Relaxed surfaces of TiO2 (C2/m)

Miller indices refer to the conventional cell with roughly a = 12.2 Å, b = 3.7 Å, c = 13.2 Å, beta = 108.4°. A slab's termination, or an adsorbate's site, needn't be the most stable one. Unless it was free, the lattice is the bulk crystal's, which may come from another functional.

A (001) slab (16 O and 8 Ti atoms), relaxed in r2SCAN:
24
Lattice="3.7488 0 0 -1.8744 6.1002 0 0 0 25.3405" pbc="T T F"
O 0 0.97 7.229
O 0 4.806 7.402
O 1.874 3.191 7.464
Ti 0 2.729 7.757
Ti 1.874 5.285 7.751
O 1.874 5.41 9.522
O 0 2.598 9.563
Ti 0 2.801 11.331
Ti 1.874 5.282 11.345
O 0 4.802 11.405
O 1.874 3.17 11.717
O 0 0.966 11.851
O 1.874 5.134 13.49
O 0 2.931 13.624
O 1.874 1.298 13.936
Ti 0 0.818 13.996
Ti 1.874 3.299 14.009
O 0 0.69 15.819
O 1.874 3.502 15.778
Ti 0 0.815 17.589
Ti 1.874 3.372 17.583
O 1.874 1.294 17.938
O 0 2.91 17.877
O 1.874 5.13 18.111

A (100) slab (32 O and 16 Ti atoms), relaxed in r2SCAN:
48
Lattice="3.7488 0 0 0 13.1971 0 0 0 27.8874" pbc="T T F"
O 0 12.818 7.297
Ti 1.874 13.067 7.797
O 1.874 1.636 8.095
O 0 3.715 8.817
Ti 1.874 3.193 9.065
O 1.874 5.262 9.342
O 1.874 12.12 9.349
Ti 0 5.479 9.825
O 0 7.341 10.109
O 1.874 9.468 10.601
O 1.874 2.622 10.727
Ti 0 8.918 10.939
Ti 1.874 11.52 11.057
O 0 4.794 11.448
O 0 11.048 11.379
O 1.874 0.044 11.797
Ti 1.874 1.723 12.324
O 0 8.67 12.744
O 0 2.025 12.769
O 1.874 10.804 13.089
Ti 0 4.31 13.196
O 1.874 3.878 13.435
Ti 0 10.816 13.506
O 0 5.973 13.852
O 0 12.54 14.035
Ti 0 7.696 14.381
O 1.874 1.438 14.452
Ti 0 1.005 14.691
O 1.874 7.708 14.798
O 0 3.29 15.118
O 0 9.842 15.144
Ti 1.874 3.592 15.563
O 1.874 5.271 16.09
O 0 0.521 16.44
O 0 7.464 16.508
Ti 1.874 6.992 16.831
Ti 0 9.594 16.948
O 1.874 2.693 17.16
O 1.874 9.044 17.286
O 0 11.171 17.779
Ti 0 13.034 18.062
O 1.874 0.054 18.545
O 1.874 6.393 18.539
Ti 1.874 2.122 18.823
O 0 1.601 19.071
O 1.874 3.679 19.792
Ti 1.874 5.446 20.09
O 0 5.694 20.59

A (11-1) slab (48 O and 24 Ti atoms), relaxed in r2SCAN:
72
Lattice="6.3817 0 0 -1.2059 12.7054 0 0 0 25.3979" pbc="T T F"
O 1.831 7.08 7.367
O 0.932 0.759 7.993
O 5.188 6.859 8.028
Ti 3.421 7.467 8.226
O 3.52 9.247 8.163
O 1.471 11.333 8.313
Ti 2.588 0.682 8.713
Ti 0.526 6.868 8.676
O 4.546 0.211 8.808
O 2.812 2.539 8.846
O 0.882 4.861 8.789
Ti 3.273 10.887 8.943
O 0.435 8.725 9.263
O 5.141 11.189 9.329
Ti 2.634 4.204 9.44
Ti 6.238 0.635 9.491
O 4.442 4.587 9.619
O 2.604 6.711 9.702
Ti 0.449 10.43 9.665
O -0.214 2.426 9.912
Ti -0.292 4.2 10.212
O 1.847 0.29 10.294
O 2.431 10.46 10.446
O 0.196 6.35 10.784
O 1.891 4.227 11.081
O 6.012 0.158 11.462
Ti 2.152 6.631 11.601
O 0.225 10.585 11.656
O 3.887 6.187 11.964
O 2.181 8.334 12.021
Ti 1.484 0.2 12.221
O 5.869 4.199 12.209
Ti 5.58 6.347 12.425
Ti 2.142 10.14 12.382
O 1.557 1.903 12.643
O 2.047 12.258 12.559
O 5.596 8.172 12.755
O 3.9 10.523 12.839
Ti 1.573 3.728 12.973
Ti 3.805 12.641 13.015
O 1.284 5.876 13.189
Ti -0.712 9.875 13.177
O 4.973 1.741 13.377
O 3.266 3.889 13.434
O -0.659 12.196 13.742
Ti 5.001 3.444 13.797
O 1.142 9.917 13.936
O 5.263 5.848 14.317
O 0.576 3.726 14.613
O 3.516 12.321 14.952
O 5.306 9.785 15.104
Ti 1.063 5.875 15.186
O 0.986 7.65 15.486
O 4.549 3.364 15.696
Ti -0.883 12.351 15.733
O 2.711 5.489 15.778
Ti 0.916 9.44 15.907
Ti 4.52 5.871 15.958
O 0.337 1.35 16.135
O 0.806 11.591 16.069
Ti 2.675 11.893 16.455
O -0.111 5.215 16.609
O 4.342 7.536 16.552
O 2.608 9.864 16.589
Ti 0.245 3.207 16.722
Ti 4.565 9.394 16.685
O 4.476 11.447 17.084
O 3.634 0.828 17.235
Ti 3.732 2.609 17.172
O 1.965 3.216 17.37
O -0.161 9.316 17.405
O 5.322 2.996 18.03

A (110) slab (48 O and 24 Ti atoms), relaxed in r2SCAN:
72
Lattice="6.3817 0 0 -2.3069 12.5523 0 0 0 25.7596" pbc="T T F"
O 1.327 5.277 7.433
O 1.004 1.44 7.766
O 4.674 5.558 8.053
Ti 2.923 4.946 8.309
O 3.099 3.204 8.438
Ti 2.63 1.397 8.529
O 4.605 0.977 8.697
Ti -0.012 5.382 8.723
O 0.374 11.93 8.686
O 0.305 7.496 8.979
O -0.143 3.553 9.135
O 2.175 9.783 9.141
Ti -0.136 1.75 9.226
Ti 2.181 11.618 9.425
Ti 2.032 8.068 9.667
O 4.03 11.998 9.685
O 2.044 5.694 9.777
O 3.872 7.723 9.815
O 1.799 1.406 10.139
Ti -0.668 11.543 10.251
Ti -0.862 7.92 10.445
O -0.697 9.779 10.391
O -0.406 5.875 10.844
O 1.353 11.741 10.99
O 6.001 1.773 11.254
O 1.365 7.883 11.329
Ti 1.672 5.579 11.677
O 1.631 3.762 11.836
Ti 1.488 1.997 11.975
O 3.36 5.901 12.097
O -0.879 12.199 12.136
O 3.253 1.509 12.485
Ti 5.104 5.618 12.536
O -1.024 7.915 12.477
O 5.052 3.851 12.669
Ti 5.006 2.028 12.816
Ti 1.046 11.954 12.944
O 1 10.131 13.09
Ti 0.949 8.364 13.224
O 0.695 6.067 13.282
O 2.799 12.473 13.274
O 0.55 1.783 13.624
O 2.692 8.081 13.663
Ti -1.817 11.985 13.785
O 4.422 10.22 13.924
Ti 4.38 8.403 14.083
O 4.687 6.099 14.431
O 0.051 12.209 14.506
O 4.699 2.241 14.77
O 0.077 8.107 14.916
Ti 0.532 6.062 15.315
O 0.368 4.203 15.369
Ti 0.339 2.439 15.509
O 0.178 0.024 15.621
O 2.18 6.259 15.945
O 4.008 8.288 15.982
O 2.023 1.984 16.074
Ti 4.02 5.914 16.093
Ti 3.872 2.364 16.334
Ti -0.193 12.232 16.534
O 3.878 4.199 16.618
O -0.187 10.429 16.625
O -0.634 6.486 16.781
Ti -0.317 8.6 17.037
O 3.754 0.452 17.063
O 5.678 2.052 17.074
Ti 5.729 0.032 17.231
O 2.953 10.778 17.321
Ti 3.129 9.036 17.45
O 1.379 8.424 17.707
O -1.333 12.542 17.994
O 4.725 8.705 18.326

A (40-1) slab (64 O and 32 Ti atoms), relaxed in r2SCAN:
96
Lattice="3.7488 0 0 1.8744 25.0968 0 0 0 29.1639" pbc="T T F"
O 3.749 0.57 7.29
O 1.874 2.727 7.531
Ti 1.874 0.948 7.703
O 3.749 4.89 7.8
O 1.874 6.513 7.963
Ti 1.874 4.455 8.147
O 1.874 10.811 8.211
Ti 3.749 6.826 8.414
O 3.749 8.686 8.362
Ti 3.749 10.431 8.621
O 1.874 0.482 9.457
O 1.874 4.305 9.903
O 3.749 6.535 10.145
O 3.749 10.924 10.419
O 1.874 13.074 10.471
O 3.749 15.052 10.849
Ti 3.749 13.211 10.89
O 1.874 17.275 10.887
O 3.749 18.922 11.023
Ti 3.749 16.807 11.248
Ti 1.874 0.313 11.256
O 1.874 21.126 11.309
O 3.749 23.309 11.288
Ti 1.874 19.235 11.45
O 1.874 2.154 11.601
Ti 1.874 3.911 11.678
Ti 1.874 22.849 11.737
O 1.874 25.03 11.673
Ti 3.749 6.726 11.945
O 3.749 8.502 12.042
O 3.749 4.277 12.082
Ti 3.749 10.336 12.191
O 1.874 6.321 12.261
O 3.749 12.499 12.605
O 1.874 10.366 12.67
O 3.749 16.76 13.027
O 1.874 18.978 13.192
O 1.874 0.102 13.396
O 1.874 23.068 13.554
Ti 3.749 0.202 13.789
O 3.749 2.01 13.925
O 1.874 4.202 13.858
O 3.749 6.145 14.008
Ti 3.749 3.767 14.153
O 3.749 10.462 14.328
Ti 1.874 6.423 14.398
Ti 3.749 12.717 14.498
O 1.874 8.237 14.56
O 3.749 14.502 14.604
Ti 1.874 10.022 14.666
O 1.874 12.277 14.836
Ti 3.749 16.316 14.766
Ti 1.874 18.972 15.011
O 1.874 16.593 15.156
O 1.874 20.729 15.239
O 3.749 18.537 15.306
Ti 1.874 22.536 15.375
O 1.874 24.767 15.61
O 3.749 22.637 15.768
O 3.749 3.761 15.972
O 1.874 5.979 16.137
O 3.749 12.372 16.494
O 1.874 10.24 16.559
O 3.749 16.417 16.903
Ti 1.874 12.402 16.973
O 1.874 14.236 17.122
O 1.874 18.462 17.082
Ti 1.874 16.012 17.219
Ti 1.874 24.987 17.427
Ti 3.749 18.828 17.486
O 1.874 22.805 17.491
O 3.749 20.585 17.563
Ti 3.749 3.504 17.714
O 3.749 1.612 17.855
Ti 1.874 5.931 17.916
Ti 3.749 22.425 17.908
O 3.749 24.527 17.876
O 1.874 3.817 18.141
O 3.749 5.463 18.277
O 1.874 7.687 18.315
Ti 1.874 9.528 18.274
O 3.749 9.665 18.693
O 1.874 11.815 18.745
O 1.874 16.204 19.019
O 3.749 18.433 19.261
O 3.749 22.256 19.707
Ti 1.874 12.307 20.543
Ti 1.874 15.913 20.75
O 1.874 14.053 20.802
O 3.749 11.928 20.953
Ti 3.749 18.283 21.017
O 3.749 16.226 21.201
O 1.874 17.849 21.364
Ti 3.749 21.79 21.461
O 3.749 20.011 21.633
O 1.874 22.169 21.874

A (20-1) slab (64 O and 32 Ti atoms), relaxed in r2SCAN:
96
Lattice="7.4976 0 0 1.8744 12.6241 0 0 0 26.7256" pbc="T T F"
O 3.603 11.003 7.283
O 7.351 11.003 7.283
Ti 1.879 10.718 7.795
Ti 5.628 10.718 7.795
O 1.826 8.968 7.963
O 5.575 8.968 7.963
O 3.72 6.776 8.099
O 7.469 6.776 8.099
O 1.845 5.15 8.345
O 5.594 5.15 8.345
Ti 1.847 7.171 8.469
Ti 5.596 7.171 8.469
O 3.717 3.011 8.756
O 7.466 3.011 8.756
Ti 3.719 4.794 8.789
Ti 7.468 4.794 8.789
O 1.827 1.036 8.925
O 5.576 1.036 8.925
Ti 3.872 1.257 9.32
Ti 7.621 1.257 9.32
O 1.833 11.652 9.426
O 5.582 11.652 9.426
O 1.862 7.325 10.222
O 5.611 7.325 10.222
O 3.735 5.163 10.544
O 7.484 5.163 10.544
O 3.786 1.057 11.176
O 7.535 1.057 11.176
Ti 1.851 11.514 11.296
Ti 5.6 11.514 11.296
O 1.875 9.69 11.577
O 5.624 9.69 11.577
O 3.743 11.642 11.74
O 7.492 11.642 11.74
Ti 1.874 7.957 11.92
Ti 5.623 7.957 11.92
Ti 3.748 5.285 12.316
Ti 7.497 5.285 12.316
O 3.748 7.547 12.299
O 7.497 7.547 12.299
O 3.752 3.489 12.676
O 7.501 3.489 12.676
O 1.874 5.6 12.687
O 5.623 5.6 12.687
Ti 3.755 1.734 12.958
Ti 7.504 1.734 12.958
O 1.868 12.127 13.334
O 5.616 12.127 13.334
O 1.881 1.385 13.392
O 5.63 1.385 13.392
Ti 3.742 11.778 13.768
Ti 7.491 11.778 13.768
O 1.875 7.912 14.038
O 5.624 7.912 14.038
O 3.745 10.023 14.049
O 7.494 10.023 14.049
O 3.75 5.965 14.426
O 7.499 5.965 14.426
Ti 3.75 8.227 14.409
Ti 7.499 8.227 14.409
Ti 1.875 5.555 14.806
Ti 5.623 5.555 14.806
O 3.754 1.87 14.985
O 7.503 1.87 14.985
O 1.873 3.822 15.148
O 5.622 3.822 15.148
Ti 1.897 1.998 15.429
Ti 5.646 1.998 15.429
O 3.712 12.455 15.55
O 7.46 12.455 15.55
O 3.763 8.349 16.182
O 7.511 8.349 16.182
O 1.887 6.187 16.503
O 5.635 6.187 16.503
O 1.915 1.86 17.3
O 5.664 1.86 17.3
Ti 3.625 12.255 17.405
Ti 7.374 12.255 17.405
O 1.922 12.476 17.801
O 5.67 12.476 17.801
Ti 3.778 8.718 17.937
Ti 7.527 8.718 17.937
O 3.78 10.501 17.97
O 7.529 10.501 17.97
Ti 1.902 6.341 18.257
Ti 5.65 6.341 18.257
O 1.903 8.362 18.381
O 5.652 8.362 18.381
O 3.778 6.736 18.626
O 7.527 6.736 18.626
O 1.922 4.544 18.763
O 5.671 4.544 18.763
Ti 1.87 2.794 18.931
Ti 5.619 2.794 18.931
O 3.895 2.509 19.443
O 7.644 2.509 19.443
